Relaxed structures: Ga3Zr on amorphous SiO2

The learned potential PET-MAD made the oxide and the electrode by melting and quenching. DFT then relaxed the atoms toward forces of 0.1 eV/Å.

A periodic stack of oxide and electrode (Ga45O68Si34Zr15), relaxed in r2SCAN:
162
Lattice="10.5 0 0 0 10.5 0 0 0 26.1814" pbc="T T T"
Si 4.676 1.519 0.057
Si 1.526 7.761 0.14
O 5.812 8.118 0.223
O 1.05 6.211 0.269
O 8.309 9.255 0.341
O 3.237 2.17 0.356
Si 4.348 8.874 0.373
O 7.576 3.636 0.598
Si 2.06 2.997 1.085
Si 7.201 8.356 1.075
O 5.725 1.85 1.235
O 1.117 8.73 1.38
O 7.985 7.026 1.639
Si 7.084 2.551 1.772
O 1.052 2.047 1.909
O 3.998 9.029 1.938
O 8.181 1.39 2.134
O 2.722 4.06 2.129
O 6.673 9.147 2.373
Si 0.857 9.306 2.899
O 9.777 9.803 2.906
Si 5.176 9.22 2.991
O 6.699 3.213 3.221
Si 8.291 6.639 3.18
Si 8.857 0.581 3.403
O 1.638 0.137 3.467
Si 1.016 1.663 3.484
O 9.492 5.567 3.63
O 5.128 0.155 3.702
Si 2.825 4.057 3.757
O 1.45 8.084 3.811
O 6.923 6.126 3.885
O 9.988 1.586 4.042
O 4.992 7.989 3.989
O 4.308 3.658 4.237
O 1.836 2.84 4.268
O 2.489 5.567 4.28
O 8.922 7.751 4.256
O 7.695 0.2 4.509
Si 5.823 3.245 4.604
Si 2.019 7.008 4.892
Si 6.12 0.306 4.988
Si 9.634 6.471 5.053
O 5.876 1.838 5.449
Si 6.901 5.855 5.504
Si 4.879 8.063 5.589
O 6.4 4.332 5.661
O 0.605 6.639 5.697
O 3.261 7.676 5.777
O 5.549 9.563 5.961
O 8.447 5.984 6.086
O 5.856 6.907 6.198
Ga 3.003 5.167 8.021
Ga 1.438 9.158 8.12
Ga 1.778 1.205 8.758
Ga 9.914 2.171 8.953
Ga 0.899 6.494 9.293
Ga 1.335 3.847 9.386
Ga 9.403 8.225 9.431
Ga 4.587 9.943 9.446
Ga 3.168 7.751 9.54
Ga 7.595 2.549 9.796
Zr 3.921 2.696 9.773
Ga 4.682 5.732 9.79
Ga 6.967 9.082 9.891
Zr 9.341 4.748 10.353
Ga 7.085 6.55 10.374
Ga 0.423 10.187 10.374
Ga 8.666 0.557 11.021
Zr 5.922 0.845 11.447
Zr 6.118 4.148 11.369
Zr 2.891 10.48 11.562
Zr 2.608 5.073 11.722
Zr 0.81 2.264 11.752
Ga 10.175 7.008 11.862
Ga 1.967 7.834 11.893
Zr 4.955 7.876 11.955
Ga 8.53 3.081 12.613
Ga 7.399 9.034 12.568
Ga 3.844 2.522 12.692
Ga 0.124 4.675 12.904
Zr 7.932 6.07 13.1
Zr 10.263 9.615 13.109
Ga 5.188 5.42 13.568
Ga 7.754 0.734 13.794
Ga 1.893 1.066 13.96
Ga 2.522 9.041 13.993
Ga 3.123 6.483 14.141
Zr 4.834 10.444 14.368
Ga 5.967 7.814 14.519
Zr 6.46 3.116 14.577
Zr 0.541 6.886 14.688
Zr 1.982 3.888 14.921
Ga 8.536 8.134 14.893
Ga 9.392 4.33 15.046
Zr 9.91 1.573 15.213
Ga 7.336 5.716 15.867
Ga 4.188 2.208 15.983
Ga 4.72 4.794 16.243
Ga 0.673 9.515 16.163
Ga 6.855 1.013 16.48
Ga 3.251 9.063 16.516
Ga 2.032 1.189 16.644
Ga 2.938 6.504 16.765
Ga 5.95 9.157 16.774
Ga 8.757 9.767 16.895
Ga 8.1 3.188 17.234
Ga 0.611 5.524 17.171
Ga 0.222 3.131 17.288
Ga 9.351 7.318 17.408
Ga 5.807 6.821 17.721
Ga 7.824 5.491 18.492
O 2.602 9.961 19.967
O 2.607 2.323 20.14
O 3.899 4.814 20.164
O 7.122 0.679 20.268
O 4.257 7.566 20.308
O 9.22 9.372 20.43
O 5.077 2.526 20.712
Si 3.785 9.094 20.72
Si 2.222 0.87 20.764
O 4.887 10.304 20.779
O 0.613 0.818 20.901
Si 3.672 3.345 20.861
Si 5.785 1.138 21.09
Si 4.192 6.118 21.126
Si 7.878 10.028 21.131
Si 10.152 10.197 21.53
O 6.815 8.98 21.788
O 5.496 5.667 22.061
O 2.916 6.187 22.144
O 2.978 0.866 22.233
O 3.229 8.819 22.223
O 8.818 0.323 22.25
O 3.139 3.643 22.388
O 6.34 1.376 22.611
O 0.457 9.293 22.591
Si 3.384 10.1 23.195
Si 2.851 5.007 23.266
Si 6.215 8.877 23.317
O 4.969 9.935 23.619
Si 5.565 5.877 23.72
O 5.557 7.487 23.736
O 1.43 5.07 24.044
Si 6.687 1.869 24.112
O 7.687 3.142 24.123
O 7.6 9.018 24.126
Si 0.708 9.538 24.174
O 4.149 5.246 24.257
O 2.219 10.162 24.336
O 6.799 5.39 24.694
O 9.949 10.371 24.779
O 5.263 2.147 24.855
O 0.721 8.154 24.971
O 7.476 0.841 25.089
Si 8.393 10.025 25.105
Si 7.899 4.28 25.271
O 9.443 4.874 25.257
Si 0.583 4.992 25.453
O 3.127 7.973 25.983
O 1.12 3.654 26.149
O 4.492 10.414 26.079

A periodic stack of oxide and electrode (Ga45O68Si34Zr15), relaxed in r2SCAN:
162
Lattice="10.5 0 0 0 10.5 0 0 0 27.136" pbc="T T T"
O 1.349 6.214 0.169
O 3.576 0.335 0.267
O 2.616 3.906 0.758
O 5.21 8.877 1.045
Si 6.62 8.109 1.169
O 9.982 7.904 1.273
Si 0.452 6.623 1.466
O 7.764 9.186 1.53
Si 4.18 10.029 1.501
O 10.086 5.276 1.749
O 1.624 1.666 2.091
O 2.919 9.236 2.147
Si 2.384 3.128 2.185
Si 9.222 9.008 2.203
O 9.976 10.44 2.154
O 6.477 6.962 2.343
O 4.923 0.63 2.432
O 9.844 2.656 2.594
O 1.391 7.094 2.716
Si 0.186 1.255 2.783
Si 10.333 4.178 2.921
O 3.766 2.885 2.98
O 1.447 4.071 3.115
O 3.924 6.92 3.051
Si 2.679 7.967 3.119
Si 5.414 7.303 3.517
Si 4.511 1.608 3.643
O 8.979 8.432 3.713
O 5.545 8.939 3.827
O 9.679 4.863 4.196
O 0.437 0.804 4.34
O 5.759 2.231 4.487
O 2.574 8.641 4.592
O 3.588 0.745 4.657
O 8.495 2.234 4.789
O 5.667 6.972 5.114
Si 7.022 2.847 5.237
O 7.227 4.487 5.153
Si 8.778 8.302 5.324
Si 5.789 8.612 5.432
Si 8.741 5.091 5.474
Si 3.154 9.9 5.456
Si 0.318 0.159 5.829
O 8.805 6.709 5.769
O 7.328 8.909 5.852
O 9.935 9.281 5.939
O 4.542 9.344 6.205
O 1.848 10.351 6.343
Si 8.974 2.43 6.378
O 9.394 4.023 6.582
O 10.08 1.317 6.759
O 7.353 2.385 6.82
Ga 5.564 4.576 8.931
Ga 2.498 8.687 9.048
Ga 4.322 6.791 9.164
Ga 8.049 4.786 9.536
Ga 10.371 5.848 9.492
Ga 0.078 8.653 9.532
Ga 4.538 2.207 9.625
Ga 2.007 2.407 9.897
Ga 6.51 0.554 9.961
Ga 8.257 7.38 10.017
Ga 3.85 10.316 10.209
Ga 5.973 8.572 10.255
Ga 0.434 0.638 10.422
Ga 2.117 6.752 10.731
Ga 6.286 5.741 11.181
Zr 6.725 2.989 11.316
Ga 0.934 4.383 11.264
Zr 3.736 4.432 11.317
Zr 8.621 9.883 11.479
Ga 9.317 2.155 11.734
Ga 10.338 7.488 12.034
Ga 3.496 1.587 12.127
Ga 4.224 7.313 12.119
Zr 8.915 4.963 12.363
Zr 2.075 9.491 12.617
Ga 7.345 7.608 12.842
Zr 5.389 9.898 12.962
Zr 1.044 2.554 13.498
Ga 10.12 0.194 13.645
Zr 1.906 5.95 13.612
Ga 5.59 2.298 13.682
Zr 5.678 5.27 13.696
Ga 3.502 3.642 14.071
Zr 8.238 2.477 14.292
Ga 7.848 9.871 14.281
Ga 4.072 7.96 14.569
Ga 3.256 0.758 14.667
Zr 9.707 7.673 14.721
Ga 10.274 4.617 14.918
Ga 1.756 8.425 15.23
Ga 7.839 5.237 15.309
Ga 5.818 0.388 15.658
Zr 6.562 7.76 15.772
Ga 4.084 5.746 15.932
Zr 0.786 0.346 16.146
Zr 5.454 3.281 16.394
Zr 2.122 3.546 16.381
Ga 1.063 6.128 16.532
Ga 8.659 9.393 16.926
Ga 8.083 1.366 17.037
Ga 10.113 2.875 17.007
Ga 3.369 1.321 17.349
Ga 8.78 6.645 17.495
Ga 7.892 4.02 17.641
Ga 2.759 9.365 17.621
Ga 0.416 8.296 17.679
Ga 4.389 7.547 17.788
Ga 6.159 9.374 17.995
Ga 5.78 1.228 18.341
Ga 3.051 5.418 18.344
O 0.093 3.24 20.001
O 2.394 2.213 20.852
O 5.99 5.725 20.965
O 4.851 0.996 21.053
Si 0.796 2.199 21.091
O 0.269 0.664 21.157
Si 10.091 4.221 21.246
O 8.476 4.332 21.201
O 10.482 8.403 21.192
O 0.16 5.73 21.516
Si 3.821 2.201 21.575
O 4.539 3.624 21.575
Si 7.444 5.48 21.716
O 8.312 6.844 21.777
Si 9.916 7.095 21.993
Si 0.136 9.808 22.039
Si 5.206 4.943 22.211
O 0.293 3.181 22.329
Si 4.798 0.32 22.559
O 4.083 9.373 22.666
O 9.26 9.821 22.935
O 6.65 4.827 23.028
O 1.458 9.659 22.969
O 3.734 1.507 23.066
O 4.083 5.617 23.135
O 6.181 0.391 23.387
O 10.06 7.47 23.599
Si 2.81 9.136 23.679
O 2.721 7.581 24.11
Si 9.121 8.707 24.143
O 7.678 8.011 24.394
O 10.369 1.632 24.484
Si 3.773 6.411 24.518
Si 6.303 0.516 25.016
O 5.171 7.101 24.986
O 3.133 9.986 25.002
O 7.784 1.079 25.4
Si 6.442 7.982 25.449
O 9.548 9.629 25.432
Si 9.389 0.769 25.52
O 5.016 1.373 25.528
O 3.12 5.394 25.618
O 6.065 9.543 25.639
O 2.31 1.843 25.733
Si 0.755 2.279 25.742
Si 3.518 0.786 25.875
O 0.863 3.896 25.962
Si 1.999 4.846 26.688
O 10.213 1.469 26.79
O 6.929 7.406 26.883

A periodic stack of oxide and electrode (Ga45O68Si34Zr15), relaxed in r2SCAN:
162
Lattice="10.5 0 0 0 10.5 0 0 0 27.4172" pbc="T T T"
Si 2.525 5.51 0.072
O 0.959 5.645 0.526
Si 10.414 6.898 0.531
Si 1.208 9.696 0.455
O 0.137 2.2 0.579
O 0.712 8.242 0.914
O 5.98 8.675 1.037
O 3.378 4.702 1.22
Si 3.549 3.072 1.35
O 9.205 6.767 1.593
O 1.273 0.158 1.757
Si 0.848 1.716 1.969
O 2.215 2.566 2.129
O 4.828 2.481 2.152
O 6.687 0.476 2.376
Si 6.393 9.347 2.427
O 7.704 8.513 3.014
Si 5.879 1.708 3.113
Si 8.832 7.301 3.068
O 10.327 1.89 3.225
O 4.953 9.24 3.207
O 6.755 2.881 3.806
O 10.277 7.638 3.803
O 8.281 6.012 3.876
O 2.709 0.347 4.326
Si 4.217 10.161 4.32
O 5.17 0.973 4.392
O 10.017 4.016 4.711
Si 9.998 2.378 4.757
O 4.095 4.886 5.14
Si 8.971 5.213 5.114
O 1.741 5.99 5.175
Si 0.517 7.102 5.164
O 8.504 2.054 5.421
Si 7.154 3.054 5.381
O 4.083 9.09 5.521
O 0.691 1.667 5.633
Si 2.197 1.052 5.739
O 7.716 4.505 5.832
O 1.224 8.422 5.771
O 3.209 2.299 6.037
O 9.815 6.327 5.96
Si 3.069 5.794 6.111
Si 4.193 3.574 6.166
O 5.732 3.014 6.253
Si 2.712 8.777 6.345
O 3.23 7.251 6.859
O 2.356 10.335 6.858
O 3.34 4.574 7.288
Ga 7.723 0.428 8.796
Ga 9.12 4.644 8.969
Ga 0.9 6.156 9.392
Ga 2.873 4.454 9.493
Ga 5.32 10.377 9.63
Ga 8.981 2.324 9.887
Ga 2.962 7.688 10.014
Ga 7.131 5.61 10.133
Ga 0.646 0.913 10.339
Ga 2.906 10.264 10.277
Ga 6.045 7.934 10.39
Ga 8.467 9.012 10.409
Ga 4.648 5.693 10.584
Ga 3.239 2.363 10.904
Ga 6.693 1.747 10.969
Zr 0.612 3.707 11.104
Ga 9.549 6.19 11.108
Zr 0.592 8.571 11.333
Ga 2.118 5.987 11.898
Ga 6.473 9.86 12.164
Zr 8.183 3.879 12.321
Zr 9.295 0.586 12.414
Ga 5.329 3.322 12.488
Ga 1.553 1.548 12.732
Zr 4.109 7.919 12.698
Ga 5.926 5.684 13.02
Zr 8.079 7.725 13.021
Zr 4.216 0.792 13.214
Ga 10.411 5.781 13.442
Ga 1.954 9.601 13.454
Zr 2.832 3.938 13.667
Ga 6.948 1.557 13.768
Ga 10.432 3.095 13.801
Ga 5.856 9.175 14.578
Ga 2.499 6.552 14.733
Ga 7.925 5.334 14.804
Zr 0.106 8.243 14.969
Ga 8.603 10.231 15.002
Zr 5.66 3.52 15.424
Zr 0.869 0.791 15.458
Zr 5.339 6.593 15.591
Ga 3.516 1.76 15.669
Zr 8.642 2.509 15.768
Ga 7.867 7.841 15.832
Zr 3.327 9.118 15.866
Zr 0.272 4.831 16.084
Ga 6.196 0.917 16.384
Ga 3.061 4.485 16.525
Ga 7.957 4.767 17.337
Ga 1.813 6.911 17.295
Ga 5.733 9.146 17.45
Ga 1.211 2.692 17.505
Ga 0.721 9.328 17.561
Ga 9.653 7.087 17.694
Ga 2.682 0.658 17.926
Ga 5.362 4.924 18.04
Ga 4.486 2.529 18.089
Ga 4.223 7.188 18.243
Ga 7.249 7.388 18.36
Ga 2.724 8.906 19.246
O 7.585 1.553 20.089
O 9.947 2.617 20.678
O 10.03 10.457 20.659
Si 9.059 1.262 20.856
O 0.086 7.669 21.013
O 0.677 4.975 21.347
O 5.667 0.238 21.44
Si 6.776 1.428 21.545
Si 10.314 9.164 21.653
Si 10.421 3.608 21.859
Si 0.663 6.483 21.993
O 8.241 1.14 22.285
O 8.897 9.018 22.392
O 6.074 2.551 22.525
O 2.131 6.998 22.489
O 3.795 9.089 22.617
O 1.101 9.396 22.663
O 9.156 4.106 22.779
Si 5.086 10.033 22.805
O 0.827 2.69 22.863
Si 2.383 8.474 23.148
O 10.205 6.411 23.315
O 6.384 9.246 23.366
Si 7.977 9.187 23.681
O 4.672 0.75 23.811
Si 5.513 2.136 24.016
Si 9.589 5.081 24.017
Si 0.798 2.832 24.483
O 8.189 7.857 24.516
O 8.46 10.416 24.609
O 4.628 3.271 24.75
O 0.322 4.357 24.795
O 2.468 8.318 24.771
O 2.234 2.411 25.05
O 8.376 5.387 25.039
O 6.696 1.812 25.062
O 10.264 1.903 25.281
Si 7.55 0.632 25.732
Si 8.306 6.861 25.731
Si 3.394 3.226 25.798
O 4.779 8.395 26.024
O 2.813 4.697 26.116
Si 3.193 8.311 26.225
O 6.712 9.939 26.386
O 9.713 7.045 26.507
O 7.037 7.183 26.673
Si 10.025 1.332 26.765
O 0.141 10.338 26.845
O 8.426 1.275 26.923
Si 6.139 8.529 26.868
O 2.632 9.551 27.114
O 3.711 2.523 27.234
O 2.99 7.003 27.151

A periodic stack of oxide and electrode (Ga45O68Si34Zr15), relaxed in r2SCAN:
162
Lattice="10.5 0 0 0 10.5 0 0 0 26.6127" pbc="T T T"
Si 7.245 4.253 0.248
O 5.973 5.25 0.21
Si 4.436 5.673 0.509
O 10.485 3.058 0.69
O 8.611 5 0.687
O 2.53 2.273 0.808
O 8.612 9.829 1.051
O 7.036 3.051 1.315
O 0.616 5.574 1.271
O 4.291 7.069 1.329
Si 3.278 8.333 1.317
Si 9.959 4.439 1.376
O 3.789 4.525 1.436
Si 3.415 3.041 1.914
O 1.839 7.862 1.887
O 9.683 7.636 2.005
O 4.759 2.167 2.094
Si 0.607 6.89 2.228
O 3.867 9.53 2.224
Si 9.031 9.053 2.409
Si 6.238 2.557 2.633
O 9.668 4.243 2.966
O 2.486 3.196 3.227
O 7.664 8.967 3.266
O 10.167 9.759 3.322
O 7.089 1.384 3.402
O 6.907 6.45 3.697
O 6.004 3.719 3.755
O 0.609 6.33 3.761
Si 4.147 9.705 3.791
O 0.349 1.654 3.868
O 4.566 0.71 4.237
Si 6.736 8.022 4.168
O 5.246 8.608 4.236
Si 10.252 5.038 4.269
Si 1.472 2.715 4.377
Si 10.317 0.283 4.56
O 2.745 9.571 4.597
Si 7.516 1.228 4.991
O 0.74 4.003 5.036
O 8.869 0.443 5.218
O 9.016 5.508 5.204
Si 7.512 6.09 5.207
O 2.329 1.849 5.433
Si 6.235 3.593 5.364
O 7.611 2.744 5.567
Si 2.364 0.229 5.695
O 7.355 7.664 5.67
Si 4.887 1.079 5.811
O 0.779 10.366 5.825
O 6.394 0.47 5.91
O 5.02 2.699 6.002
O 6.486 5.07 5.957
O 3.718 0.292 6.663
Ga 8.089 9.804 8.518
Ga 6.849 5.655 8.953
Ga 8.663 7.284 9.066
Ga 9.749 1.014 9.412
Ga 7.1 3.189 9.389
Ga 3.759 1.352 9.529
Ga 6.319 0.72 9.624
Ga 4.909 7.129 9.592
Ga 1.333 2.602 9.914
Ga 1.576 10.444 9.892
Ga 0.468 6.729 10.191
Ga 9.502 3.502 10.309
Ga 6.868 8.587 10.612
Ga 3.502 3.552 10.785
Zr 4.236 9.449 10.875
Zr 9.55 9.128 11.079
Ga 5.77 5.003 11.224
Ga 3.15 6.736 11.552
Zr 8.524 5.703 11.787
Ga 10.258 1.376 11.986
Ga 4.922 1.625 11.983
Zr 1.129 4.625 11.965
Ga 1.78 9.195 12.047
Ga 7.295 2.904 12.079
Zr 7.442 0.123 12.614
Ga 0.321 7.344 12.813
Zr 5.848 7.299 12.935
Zr 2.469 1.229 13.211
Zr 3.94 4.425 13.417
Ga 4.835 9.943 13.506
Ga 8.379 8.076 13.652
Ga 6.711 4.627 13.881
Zr 9.245 2.837 14.12
Ga 10.002 5.403 14.185
Zr 2.994 7.846 14.15
Zr 10.422 10.074 14.157
Zr 5.839 1.944 14.506
Ga 1.43 3.639 14.591
Ga 8.059 0.666 15.393
Ga 5.116 6.312 15.355
Ga 0.456 7.456 15.487
Zr 6.248 8.987 15.687
Ga 3.869 0.024 15.847
Ga 3.481 2.653 15.79
Ga 1.483 1.056 15.935
Zr 8.015 6.109 15.919
Ga 2.862 5.394 15.961
Ga 9.095 8.856 16.257
Ga 7.504 3.313 16.419
Ga 10.017 4.17 16.712
Ga 9.885 1.36 17.17
Ga 3.902 8.308 17.215
Ga 5.953 1.255 17.338
Zr 5.077 4.155 17.503
Ga 1.888 3.544 17.702
Ga 1.918 7.086 17.696
Ga 5.839 6.795 17.839
Ga 10.023 6.602 17.899
Ga 7.951 10.456 18.145
Ga 7.941 7.983 18.358
O 4.73 4.064 19.688
O 7.279 3.453 20.674
O 2.396 2.323 20.806
O 10.107 3.402 20.752
Si 3.473 3.587 20.769
O 2.216 4.653 20.932
Si 5.866 4.204 20.977
O 8.727 1.233 21.154
O 10.169 9.321 21.182
Si 8.661 2.847 21.348
Si 1.168 3.389 21.271
O 6.139 5.728 21.441
O 8.36 7.16 21.532
O 4.683 3.527 21.916
Si 9.492 0.1 22.006
Si 9.352 8.267 22.161
Si 7.117 6.583 22.422
O 8.53 9.554 22.846
O 8.462 3.149 22.921
O 1.007 3.231 22.87
O 0.002 0.813 23.05
O 6.483 7.872 23.156
O 10.235 7.512 23.288
O 1.933 5.477 23.599
O 7.654 5.583 23.562
Si 0.968 4.278 24.078
Si 8.399 4.258 24.099
O 3.079 7.75 24.07
O 4.806 9.742 24.215
O 9.931 4.642 24.445
Si 6.131 8.761 24.463
Si 0.232 0.406 24.609
O 0.89 9.435 24.635
Si 2.466 6.432 24.771
Si 0.145 8.003 24.789
Si 3.94 8.658 25.086
O 9.326 0.395 25.395
O 1.163 1.379 25.449
O 7.562 3.692 25.359
O 1.666 3.819 25.45
O 7.16 9.575 25.364
O 1.11 6.947 25.521
O 5.297 7.788 25.483
O 9.334 8.229 25.696
O 3.531 5.777 25.778
Si 8.594 9.628 26.065
O 3.131 8.977 26.441
Si 1.306 2.619 26.456

A periodic stack of oxide and electrode (Ga45O68Si34Zr15), relaxed in r2SCAN:
162
Lattice="10.5 0 0 0 10.5 0 0 0 26.6329" pbc="T T T"
O 6.585 4.112 0.128
Si 1.582 5.779 0.288
O 2.226 1.489 0.484
Si 1.29 2.833 0.629
O 5.486 7.722 0.749
O 8.226 9.325 0.74
O 1.811 4.318 0.97
O 1.754 9.429 1.004
O 1.114 6.873 1.399
Si 6.488 4.826 1.556
O 7.719 5.952 1.7
O 0.196 2.588 1.818
O 4.995 5.416 1.793
Si 4.815 7.03 2.034
Si 1.841 8.18 2.042
Si 8.342 9.798 2.25
O 7.231 0.528 2.316
O 3.351 7.656 2.316
O 9.836 10.357 2.56
O 7.088 4.015 2.884
O 9.75 4.729 3.131
Si 8.217 5.23 3.104
Si 0.014 3.308 3.256
O 5.682 7.322 3.342
O 8.058 8.598 3.325
O 1.145 8.718 3.43
Si 6.426 0.78 3.669
Si 0.409 10.141 3.767
O 1.604 0.765 3.949
O 5.059 1.598 4.002
O 1.469 3.387 4.011
O 9.602 2.386 4.221
Si 7.033 7.605 4.152
O 6.024 9.802 4.194
O 7.904 6.228 4.336
O 7.479 1.33 4.768
Si 1.8 2.081 4.931
O 9.995 10.39 5.13
Si 4.598 1.42 5.588
Si 9.79 1.47 5.552
O 3.21 2.181 5.687
O 6.462 7.956 5.686
Si 5.909 9.474 5.788
O 0.72 1.957 6.142
O 4.51 10.326 6.068
Si 7.2 1.307 6.369
O 5.779 2.082 6.549
O 8.704 1.804 6.781
O 6.983 10.248 6.757
Ga 9.274 2.471 8.937
Ga 7.529 6.342 8.918
Ga 10.015 4.942 9.165
Ga 10.212 10.078 9.215
Ga 5.653 4.747 9.334
Ga 1.985 0.39 9.386
Ga 10.301 7.353 9.365
Ga 3.666 3.129 9.532
Ga 7.903 8.862 9.487
Ga 2.091 5.359 9.681
Ga 4.025 6.871 9.869
Ga 3.796 9.272 9.926
Zr 0.991 2.926 10.45
Ga 6.008 10.253 10.649
Ga 5.958 2.402 10.719
Zr 8.514 0.847 10.932
Zr 8.137 4 11.205
Ga 8.5 6.758 11.407
Zr 3.595 1.098 11.595
Ga 5.914 6.125 11.582
Zr 0.019 8.543 11.927
Ga 0.699 0.728 12.039
Ga 2.825 3.912 12.068
Ga 2.437 7.241 12.192
Zr 0.383 5.366 12.362
Ga 7.746 9.084 12.393
Zr 4.805 8.666 12.748
Ga 9.542 2.37 13.027
Zr 6.713 1.31 13.238
Ga 6.333 4.105 13.291
Ga 2.333 9.894 13.287
Ga 4.349 2.704 13.784
Zr 3.994 5.616 13.86
Zr 7.29 6.729 14.018
Ga 8.906 4.511 14.258
Zr 1.571 2.619 14.367
Ga 10.007 7.216 14.375
Zr 9.529 10.215 14.468
Ga 6.719 9.45 14.719
Ga 1.371 5.248 15.048
Zr 2.113 7.911 15.133
Zr 4.283 0.305 15.296
Ga 4.881 7.762 15.288
Ga 1.486 0.133 15.521
Ga 9.013 2.318 15.85
Ga 5.911 5.073 15.896
Ga 3.796 3.611 16.192
Ga 6.318 2.503 16.271
Ga 8.444 8.066 16.546
Ga 0.502 3.557 17.037
Ga 0.183 6.549 17.01
Ga 6.714 0.062 17.114
Ga 2.457 1.827 17.134
Ga 3.264 6.133 17.056
Ga 0.256 9.117 17.2
Zr 8.266 5.008 17.3
Ga 6.336 7.001 17.6
Ga 4.611 8.795 17.558
Ga 9.182 0.517 17.756
Ga 2.526 9.922 17.907
O 8.033 4.466 19.154
Si 0.973 3.863 19.426
O 1.744 5.339 19.667
O 1.897 2.567 19.916
O 10.185 3.77 20.457
Si 8.702 4.432 20.616
O 2.874 0.128 20.896
O 2.83 7.73 20.926
Si 2.283 6.144 21.002
Si 1.972 1.509 21.147
O 8.929 5.957 21.12
O 10.007 8.329 21.167
O 0.476 0.776 21.281
O 7.731 3.632 21.647
O 3.397 5.101 21.583
Si 2.737 9.192 21.717
Si 10.444 9.793 21.819
O 0.983 6.222 21.948
Si 9.996 6.861 21.922
O 2.646 2.515 22.325
O 5.171 3.294 22.467
O 1.314 9.274 22.544
O 9.035 10.128 22.518
Si 3.632 3.834 22.595
Si 6.751 3.05 22.799
O 3.793 9.362 22.932
O 7.126 1.462 23.011
O 9.586 6.767 23.487
Si 8.418 0.662 23.572
O 9.622 1.705 23.939
O 3.391 4.605 24.049
O 7.043 3.77 24.209
O 2.841 7.372 24.204
Si 3.312 8.942 24.425
Si 3.583 6.035 24.81
O 8.152 10.313 24.932
O 5.157 6.402 24.989
Si 9.698 6.479 25.072
O 2.271 9.974 25.157
O 7.1 8.024 25.349
O 4.631 8.978 25.347
Si 9.932 1.926 25.507
O 8.599 5.367 25.524
Si 7.749 3.992 25.631
O 0.586 5.862 25.651
O 9.6 7.99 25.681
O 0.619 2.981 25.786
Si 5.595 7.759 25.777
Si 8.315 8.963 25.822
O 8.599 2.666 26.089
O 0.029 0.523 26.167
O 3.062 6.05 26.346
Si 1.59 0.081 26.511
